Relaxed structures from a DFT study of Zn on W's site in W (Im-3m)

They can include metastable forms and reference structures, such as a clean host or a free molecule. Learned potentials proposed many of the starting structures, and made any amorphous part.

A periodic cell (W215Zn), relaxed in r2SCAN:
216
Lattice="-9.507 9.507 9.507 9.507 -9.507 9.507 9.507 9.507 -9.507" pbc="T T T"
W 7.909 7.909 -7.909
W 6.339 6.339 -6.339
W 9.507 6.337 -6.337
W 6.337 9.507 -6.337
W 4.753 4.753 -4.753
W 7.923 4.756 -4.756
W 11.091 4.756 -4.756
W 4.756 7.923 -4.756
W 4.756 11.091 -4.756
W 7.923 7.923 -4.75
W 3.168 3.168 -3.168
W 6.335 3.168 -3.168
W 9.507 3.169 -3.169
W 12.679 3.168 -3.168
W 3.168 6.335 -3.168
W 6.338 6.338 -3.172
W 9.507 6.339 -3.169
W 3.169 9.507 -3.169
W 6.339 9.507 -3.169
W 3.168 12.679 -3.168
W 1.598 1.598 -1.598
W 4.757 1.584 -1.584
W 7.923 1.584 -1.584
W 11.091 1.584 -1.584
W 14.257 1.584 -1.584
W 1.584 4.757 -1.584
W 4.751 4.751 -1.584
W 7.922 4.753 -1.585
W 11.092 4.753 -1.585
W 1.584 7.923 -1.584
W 4.753 7.922 -1.585
W 7.923 7.923 -1.584
W 1.584 11.091 -1.584
W 4.753 11.092 -1.585
W 1.584 14.257 -1.584
Zn 0 0 0
W 3.13 0 0
W 6.327 0 0
W 9.507 0 0
W 12.687 0 0
W 15.884 0 0
W 0 3.13 0
W 3.17 3.17 0
W 6.337 3.168 0
W 9.507 3.169 0
W 12.676 3.168 0
W 0 6.327 0
W 3.168 6.337 0
W 6.338 6.338 0
W 9.507 6.338 0
W 0 9.507 0
W 3.169 9.507 0
W 6.338 9.507 0
W 0 12.687 0
W 3.168 12.676 0
W 0 15.884 0
W 1.598 -1.598 1.598
W 4.757 -1.584 1.584
W 7.923 -1.584 1.584
W 11.091 -1.584 1.584
W 14.257 -1.584 1.584
W -1.598 1.598 1.598
W 1.598 1.598 1.598
W 4.757 1.584 1.584
W 7.923 1.584 1.584
W 11.091 1.584 1.584
W 14.257 1.584 1.584
W -1.584 4.757 1.584
W 1.584 4.757 1.584
W 4.751 4.751 1.584
W 7.922 4.753 1.585
W 11.092 4.753 1.585
W -1.584 7.923 1.584
W 1.584 7.923 1.584
W 4.753 7.922 1.585
W 7.923 7.923 1.584
W -1.584 11.091 1.584
W 1.584 11.091 1.584
W 4.753 11.092 1.585
W -1.584 14.257 1.584
W 1.584 14.257 1.584
W 0 0 3.13
W 3.168 -3.168 3.168
W 6.335 -3.168 3.168
W 9.507 -3.169 3.169
W 12.679 -3.168 3.168
W 3.17 0 3.17
W 6.337 0 3.168
W 9.507 0 3.169
W 12.676 0 3.168
W -3.168 3.168 3.168
W 0 3.17 3.17
W 3.168 3.168 3.168
W 6.335 3.168 3.168
W 9.507 3.169 3.169
W 12.679 3.168 3.168
W -3.168 6.335 3.168
W 0 6.337 3.168
W 3.168 6.335 3.168
W 6.338 6.338 3.172
W 9.507 6.339 3.169
W -3.169 9.507 3.169
W 0 9.507 3.169
W 3.169 9.507 3.169
W 6.339 9.507 3.169
W -3.168 12.679 3.168
W 0 12.676 3.168
W 3.168 12.679 3.168
W 7.923 7.923 4.75
W 4.753 -4.753 4.753
W 7.923 -4.756 4.756
W 11.091 -4.756 4.756
W 1.584 -1.584 4.757
W 4.751 -1.584 4.751
W 7.922 -1.585 4.753
W 11.092 -1.585 4.753
W -1.584 1.584 4.757
W 1.584 1.584 4.757
W 4.751 1.584 4.751
W 7.922 1.585 4.753
W 11.092 1.585 4.753
W -4.753 4.753 4.753
W -1.584 4.751 4.751
W 1.584 4.751 4.751
W 4.753 4.753 4.753
W 7.923 4.756 4.756
W 11.091 4.756 4.756
W -4.756 7.923 4.756
W -1.585 7.922 4.753
W 1.585 7.922 4.753
W 4.756 7.923 4.756
W -4.756 11.091 4.756
W -1.585 11.092 4.753
W 1.585 11.092 4.753
W 4.756 11.091 4.756
W 6.339 -6.339 6.339
W 9.507 -6.337 6.337
W 3.168 -3.168 6.335
W 6.338 -3.172 6.338
W 9.507 -3.169 6.339
W 0 0 6.327
W 3.168 0 6.337
W 6.338 0 6.338
W 9.507 0 6.338
W -3.168 3.168 6.335
W 0 3.168 6.337
W 3.168 3.168 6.335
W 6.338 3.172 6.338
W 9.507 3.169 6.339
W -6.339 6.339 6.339
W -3.172 6.338 6.338
W 0 6.338 6.338
W 3.172 6.338 6.338
W 6.339 6.339 6.339
W 9.507 6.337 6.337
W -6.337 9.507 6.337
W -3.169 9.507 6.339
W 0 9.507 6.338
W 3.169 9.507 6.339
W 6.337 9.507 6.337
W 7.909 -7.909 7.909
W 4.756 -4.756 7.923
W 7.923 -4.75 7.923
W 1.584 -1.584 7.923
W 4.753 -1.585 7.922
W 7.923 -1.584 7.923
W -1.584 1.584 7.923
W 1.584 1.584 7.923
W 4.753 1.585 7.922
W 7.923 1.584 7.923
W 7.923 4.75 7.923
W -4.756 4.756 7.923
W -1.585 4.753 7.922
W 1.585 4.753 7.922
W 4.756 4.756 7.923
W -7.909 7.909 7.909
W -4.75 7.923 7.923
W -1.584 7.923 7.923
W 1.584 7.923 7.923
W 4.75 7.923 7.923
W 7.909 7.909 7.909
W 6.337 -6.337 9.507
W 3.169 -3.169 9.507
W 6.339 -3.169 9.507
W 0 0 9.507
W 3.169 0 9.507
W 6.338 0 9.507
W -3.169 3.169 9.507
W 0 3.169 9.507
W 3.169 3.169 9.507
W 6.339 3.169 9.507
W -6.337 6.337 9.507
W -3.169 6.339 9.507
W 0 6.338 9.507
W 3.169 6.339 9.507
W 6.337 6.337 9.507
W 4.756 -4.756 11.091
W 1.584 -1.584 11.091
W 4.753 -1.585 11.092
W -1.584 1.584 11.091
W 1.584 1.584 11.091
W 4.753 1.585 11.092
W -4.756 4.756 11.091
W -1.585 4.753 11.092
W 1.585 4.753 11.092
W 4.756 4.756 11.091
W 3.168 -3.168 12.679
W 0 0 12.687
W 3.168 0 12.676
W -3.168 3.168 12.679
W 0 3.168 12.676
W 3.168 3.168 12.679
W 1.584 -1.584 14.257
W -1.584 1.584 14.257
W 1.584 1.584 14.257
W 0 0 15.884
